Relaxed structures from a DFT study of the reaction SiH4(g) → SiH3* + H* (dissociative adsorption) at the two atoms of one dimer (bare Ge and bare Ge) on clean Ge(001)-2×1, strained by +1.5% in its plane

They can include metastable forms and reference structures, such as a clean host or a free molecule. Learned potentials proposed many of the starting structures, and made any amorphous part.

A slab (Ge112H36Si), relaxed in r2SCAN+rVV10 with the first 64 atoms held:
149
Lattice="16.241 0 0 0 16.241 0 0 0 25" pbc="T T F"
H 2.03 0.848 6
H 6.09 0.848 6
H 10.151 0.848 6
H 14.211 0.848 6
H 2.03 3.212 6
H 6.09 3.212 6
H 10.151 3.212 6
H 14.211 3.212 6
H 2.03 4.908 6
H 6.09 4.908 6
H 10.151 4.908 6
H 14.211 4.908 6
H 2.03 7.272 6
H 6.09 7.272 6
H 10.151 7.272 6
H 14.211 7.272 6
H 2.03 8.969 6
H 6.09 8.969 6
H 10.151 8.969 6
H 14.211 8.969 6
H 2.03 11.333 6
H 6.09 11.333 6
H 10.151 11.333 6
H 14.211 11.333 6
H 2.03 13.029 6
H 6.09 13.029 6
H 10.151 13.029 6
H 14.211 13.029 6
H 2.03 15.393 6
H 6.09 15.393 6
H 10.151 15.393 6
H 14.211 15.393 6
Ge 2.03 2.03 6.987
Ge 6.09 2.03 6.987
Ge 10.151 2.03 6.987
Ge 14.211 2.03 6.987
Ge 2.03 6.09 6.987
Ge 6.09 6.09 6.987
Ge 10.151 6.09 6.987
Ge 14.211 6.09 6.987
Ge 2.03 10.151 6.987
Ge 6.09 10.151 6.987
Ge 10.151 10.151 6.987
Ge 14.211 10.151 6.987
Ge 2.03 14.211 6.987
Ge 6.09 14.211 6.987
Ge 10.151 14.211 6.987
Ge 14.211 14.211 6.987
Ge 0 2.03 8.387
Ge 4.06 2.03 8.387
Ge 8.12 2.03 8.387
Ge 12.181 2.03 8.387
Ge 0 6.09 8.387
Ge 4.06 6.09 8.387
Ge 8.12 6.09 8.387
Ge 12.181 6.09 8.387
Ge 0 10.151 8.387
Ge 4.06 10.151 8.387
Ge 8.12 10.151 8.387
Ge 12.181 10.151 8.387
Ge 0 14.211 8.387
Ge 4.06 14.211 8.387
Ge 8.12 14.211 8.387
Ge 12.181 14.211 8.387
Ge 4.126 0 9.779
Ge 8.108 0 9.784
Ge 12.243 0 9.779
Ge 16.227 0 9.785
Ge 4.074 4.06 9.785
Ge 8.058 4.061 9.78
Ge 12.195 4.057 9.78
Ge 16.176 4.061 9.779
Ge 4.124 8.12 9.778
Ge 8.108 8.121 9.782
Ge 12.244 8.12 9.776
Ge 16.227 8.121 9.784
Ge 4.074 12.18 9.785
Ge 8.059 12.18 9.78
Ge 12.196 12.183 9.779
Ge 16.176 12.181 9.779
Ge 2.067 0.001 11.08
Ge 10.186 -0.001 11.084
Ge 1.993 4.062 11.081
Ge 10.121 4.055 11.078
Ge 2.066 8.122 11.079
Ge 10.188 8.119 11.077
Ge 1.993 12.181 11.081
Ge 10.122 12.182 11.077
Ge 6.12 0 11.279
Ge 14.237 0 11.278
Ge 6.062 4.062 11.279
Ge 14.179 4.06 11.275
Ge 6.118 8.121 11.275
Ge 14.236 8.121 11.274
Ge 6.063 12.18 11.279
Ge 14.18 12.182 11.275
Ge 10.149 6.083 12.437
Ge 10.149 10.155 12.439
Ge 2.028 2.031 12.453
Ge 10.149 2.028 12.457
Ge 2.027 6.093 12.452
Ge 2.028 10.15 12.455
Ge 2.029 14.211 12.452
Ge 10.149 14.208 12.453
Ge 6.091 2.031 12.728
Ge 14.206 2.031 12.726
Ge 6.09 6.094 12.728
Ge 14.196 6.09 12.722
Ge 6.09 10.148 12.726
Ge 14.196 10.152 12.721
Ge 6.091 14.21 12.729
Ge 14.205 14.211 12.728
Ge 3.963 1.907 14.042
Ge 12.08 1.909 14.047
Ge 0.093 2.152 14.04
Ge 8.214 2.159 14.048
Ge 0.084 5.959 14.033
Ge 8.238 5.966 14.006
Ge 3.96 6.216 14.045
Ge 12.071 6.225 14.04
Ge 3.961 10.029 14.046
Ge 12.071 10.02 14.04
Ge 0.083 10.279 14.033
Ge 8.237 10.277 14.006
Ge 0.093 14.085 14.04
Ge 8.218 14.084 14.045
Ge 3.963 14.337 14.042
Ge 12.078 14.336 14.046
Ge 9.115 0.002 14.819
Ge 3.062 4.06 14.815
Ge 11.176 4.068 14.804
Ge 0.964 8.119 14.801
Ge 3.062 12.184 14.815
Ge 11.176 12.178 14.805
Ge 0.993 16.239 14.813
Ge 9.087 8.122 14.89
Ge 3.394 0.001 15.627
Ge 11.516 0.002 15.629
Ge 0.658 4.06 15.623
Ge 8.78 4.08 15.615
Ge 3.357 8.122 15.617
Ge 0.658 12.178 15.623
Ge 8.78 12.164 15.615
Ge 11.543 8.123 15.661
H 6.282 6.884 16.564
H 6.278 9.345 16.557
H 8.349 8.119 16.776
Si 6.859 8.118 17.136
H 6.804 8.122 18.616

A slab (Ge112H36Si), relaxed in r2SCAN+rVV10 with the first 64 atoms held:
149
Lattice="16.241 0 0 0 16.241 0 0 0 25" pbc="T T F"
H 2.03 0.848 6
H 6.09 0.848 6
H 10.151 0.848 6
H 14.211 0.848 6
H 2.03 3.212 6
H 6.09 3.212 6
H 10.151 3.212 6
H 14.211 3.212 6
H 2.03 4.908 6
H 6.09 4.908 6
H 10.151 4.908 6
H 14.211 4.908 6
H 2.03 7.272 6
H 6.09 7.272 6
H 10.151 7.272 6
H 14.211 7.272 6
H 2.03 8.969 6
H 6.09 8.969 6
H 10.151 8.969 6
H 14.211 8.969 6
H 2.03 11.333 6
H 6.09 11.333 6
H 10.151 11.333 6
H 14.211 11.333 6
H 2.03 13.029 6
H 6.09 13.029 6
H 10.151 13.029 6
H 14.211 13.029 6
H 2.03 15.393 6
H 6.09 15.393 6
H 10.151 15.393 6
H 14.211 15.393 6
Ge 2.03 2.03 6.987
Ge 6.09 2.03 6.987
Ge 10.151 2.03 6.987
Ge 14.211 2.03 6.987
Ge 2.03 6.09 6.987
Ge 6.09 6.09 6.987
Ge 10.151 6.09 6.987
Ge 14.211 6.09 6.987
Ge 2.03 10.151 6.987
Ge 6.09 10.151 6.987
Ge 10.151 10.151 6.987
Ge 14.211 10.151 6.987
Ge 2.03 14.211 6.987
Ge 6.09 14.211 6.987
Ge 10.151 14.211 6.987
Ge 14.211 14.211 6.987
Ge 0 2.03 8.387
Ge 4.06 2.03 8.387
Ge 8.12 2.03 8.387
Ge 12.181 2.03 8.387
Ge 0 6.09 8.387
Ge 4.06 6.09 8.387
Ge 8.12 6.09 8.387
Ge 12.181 6.09 8.387
Ge 0 10.151 8.387
Ge 4.06 10.151 8.387
Ge 8.12 10.151 8.387
Ge 12.181 10.151 8.387
Ge 0 14.211 8.387
Ge 4.06 14.211 8.387
Ge 8.12 14.211 8.387
Ge 12.181 14.211 8.387
Ge 4.127 0 9.779
Ge 8.108 0 9.784
Ge 12.244 0 9.779
Ge 16.227 0 9.785
Ge 4.073 4.06 9.785
Ge 8.057 4.061 9.78
Ge 12.195 4.057 9.78
Ge 16.175 4.061 9.779
Ge 4.125 8.12 9.778
Ge 8.108 8.121 9.782
Ge 12.245 8.12 9.776
Ge 16.226 8.121 9.784
Ge 4.073 12.18 9.785
Ge 8.058 12.18 9.78
Ge 12.195 12.183 9.779
Ge 16.175 12.181 9.779
Ge 2.068 0.001 11.079
Ge 10.186 0 11.083
Ge 1.992 4.061 11.08
Ge 10.12 4.057 11.078
Ge 2.067 8.121 11.078
Ge 10.188 8.121 11.076
Ge 1.992 12.18 11.08
Ge 10.12 12.183 11.077
Ge 6.12 0 11.279
Ge 14.237 0 11.278
Ge 6.062 4.062 11.279
Ge 14.178 4.06 11.275
Ge 6.118 8.12 11.275
Ge 14.236 8.12 11.275
Ge 6.062 12.179 11.279
Ge 14.179 12.182 11.275
Ge 10.147 6.085 12.438
Ge 10.148 10.155 12.439
Ge 2.028 2.031 12.453
Ge 10.149 2.029 12.456
Ge 2.026 6.093 12.452
Ge 2.027 10.149 12.454
Ge 2.028 14.211 12.45
Ge 10.149 14.211 12.453
Ge 6.09 2.031 12.727
Ge 14.205 2.031 12.726
Ge 6.089 6.093 12.728
Ge 14.195 6.089 12.722
Ge 6.089 10.148 12.727
Ge 14.196 10.152 12.721
Ge 6.09 14.21 12.729
Ge 14.205 14.211 12.728
Ge 3.963 1.906 14.042
Ge 12.08 1.906 14.047
Ge 0.091 2.153 14.04
Ge 8.215 2.158 14.047
Ge 0.083 5.96 14.032
Ge 8.236 5.965 14.007
Ge 3.958 6.215 14.044
Ge 12.07 6.224 14.04
Ge 3.961 10.026 14.046
Ge 12.071 10.018 14.041
Ge 0.082 10.279 14.033
Ge 8.236 10.276 14.007
Ge 0.093 14.087 14.039
Ge 8.216 14.082 14.045
Ge 3.961 14.337 14.04
Ge 12.078 14.335 14.045
Ge 0.992 0 14.812
Ge 9.114 0 14.818
Ge 3.06 4.059 14.813
Ge 11.175 4.065 14.803
Ge 0.964 8.119 14.801
Ge 3.061 12.183 14.811
Ge 11.174 12.176 14.802
Ge 9.086 8.12 14.891
Ge 3.394 0 15.627
Ge 11.516 0 15.63
Ge 0.657 4.061 15.624
Ge 8.78 4.077 15.615
Ge 3.357 8.12 15.618
Ge 0.658 12.179 15.623
Ge 8.779 12.163 15.614
Ge 11.543 8.121 15.664
H 6.282 6.891 16.566
H 6.277 9.351 16.569
H 8.348 8.126 16.789
Si 6.858 8.121 17.145
H 6.795 8.119 18.624

A slab (Ge112H36Si), relaxed in r2SCAN+rVV10 with the first 64 atoms held:
149
Lattice="16.241 0 0 0 16.241 0 0 0 25" pbc="T T F"
H 2.03 0.848 6
H 6.09 0.848 6
H 10.151 0.848 6
H 14.211 0.848 6
H 2.03 3.212 6
H 6.09 3.212 6
H 10.151 3.212 6
H 14.211 3.212 6
H 2.03 4.908 6
H 6.09 4.908 6
H 10.151 4.908 6
H 14.211 4.908 6
H 2.03 7.272 6
H 6.09 7.272 6
H 10.151 7.272 6
H 14.211 7.272 6
H 2.03 8.969 6
H 6.09 8.969 6
H 10.151 8.969 6
H 14.211 8.969 6
H 2.03 11.333 6
H 6.09 11.333 6
H 10.151 11.333 6
H 14.211 11.333 6
H 2.03 13.029 6
H 6.09 13.029 6
H 10.151 13.029 6
H 14.211 13.029 6
H 2.03 15.393 6
H 6.09 15.393 6
H 10.151 15.393 6
H 14.211 15.393 6
Ge 2.03 2.03 6.987
Ge 6.09 2.03 6.987
Ge 10.151 2.03 6.987
Ge 14.211 2.03 6.987
Ge 2.03 6.09 6.987
Ge 6.09 6.09 6.987
Ge 10.151 6.09 6.987
Ge 14.211 6.09 6.987
Ge 2.03 10.151 6.987
Ge 6.09 10.151 6.987
Ge 10.151 10.151 6.987
Ge 14.211 10.151 6.987
Ge 2.03 14.211 6.987
Ge 6.09 14.211 6.987
Ge 10.151 14.211 6.987
Ge 14.211 14.211 6.987
Ge 0 2.03 8.387
Ge 4.06 2.03 8.387
Ge 8.12 2.03 8.387
Ge 12.181 2.03 8.387
Ge 0 6.09 8.387
Ge 4.06 6.09 8.387
Ge 8.12 6.09 8.387
Ge 12.181 6.09 8.387
Ge 0 10.151 8.387
Ge 4.06 10.151 8.387
Ge 8.12 10.151 8.387
Ge 12.181 10.151 8.387
Ge 0 14.211 8.387
Ge 4.06 14.211 8.387
Ge 8.12 14.211 8.387
Ge 12.181 14.211 8.387
Ge 4.127 0 9.779
Ge 8.108 0 9.784
Ge 12.244 0 9.779
Ge 16.227 0 9.785
Ge 4.073 4.06 9.785
Ge 8.057 4.061 9.78
Ge 12.194 4.057 9.78
Ge 16.175 4.061 9.779
Ge 4.125 8.12 9.778
Ge 8.108 8.121 9.782
Ge 12.245 8.12 9.776
Ge 16.226 8.121 9.784
Ge 4.074 12.18 9.785
Ge 8.058 12.18 9.78
Ge 12.195 12.183 9.779
Ge 16.175 12.181 9.779
Ge 2.068 0 11.079
Ge 10.186 0.001 11.083
Ge 1.992 4.061 11.08
Ge 10.12 4.057 11.077
Ge 2.067 8.121 11.078
Ge 10.188 8.121 11.076
Ge 1.992 12.18 11.08
Ge 10.121 12.184 11.077
Ge 6.12 0 11.279
Ge 14.237 0 11.278
Ge 6.062 4.062 11.279
Ge 14.178 4.059 11.275
Ge 6.118 8.121 11.275
Ge 14.236 8.12 11.274
Ge 6.062 12.18 11.279
Ge 14.179 12.182 11.275
Ge 10.147 6.086 12.438
Ge 10.148 10.156 12.439
Ge 2.028 2.03 12.453
Ge 10.148 2.03 12.456
Ge 2.026 6.093 12.452
Ge 2.026 10.149 12.454
Ge 2.028 14.211 12.451
Ge 10.149 14.211 12.453
Ge 6.09 2.031 12.728
Ge 14.205 2.03 12.726
Ge 6.089 6.094 12.729
Ge 14.195 6.089 12.722
Ge 6.089 10.148 12.726
Ge 14.196 10.152 12.72
Ge 6.09 14.21 12.729
Ge 14.205 14.211 12.727
Ge 3.962 1.906 14.041
Ge 12.08 1.906 14.047
Ge 0.091 2.153 14.04
Ge 8.215 2.157 14.048
Ge 0.083 5.96 14.032
Ge 8.236 5.964 14.008
Ge 3.958 6.216 14.044
Ge 12.07 6.223 14.039
Ge 3.96 10.028 14.045
Ge 12.072 10.018 14.04
Ge 0.083 10.279 14.033
Ge 8.236 10.276 14.006
Ge 0.093 14.086 14.039
Ge 8.216 14.082 14.045
Ge 3.961 14.337 14.041
Ge 12.078 14.335 14.045
Ge 0.991 -0.001 14.812
Ge 9.115 -0.001 14.818
Ge 3.06 4.06 14.813
Ge 11.176 4.065 14.803
Ge 0.963 8.119 14.801
Ge 3.06 12.184 14.812
Ge 11.176 12.175 14.802
Ge 9.086 8.12 14.89
Ge 3.393 0.001 15.627
Ge 11.516 0 15.63
Ge 0.657 4.06 15.624
Ge 8.78 4.077 15.616
Ge 3.356 8.122 15.617
Ge 0.657 12.179 15.624
Ge 8.78 12.162 15.614
Ge 11.543 8.121 15.662
H 6.275 9.341 16.544
H 6.286 6.88 16.57
H 8.346 8.122 16.79
Si 6.854 8.119 17.138
H 6.783 8.136 18.617
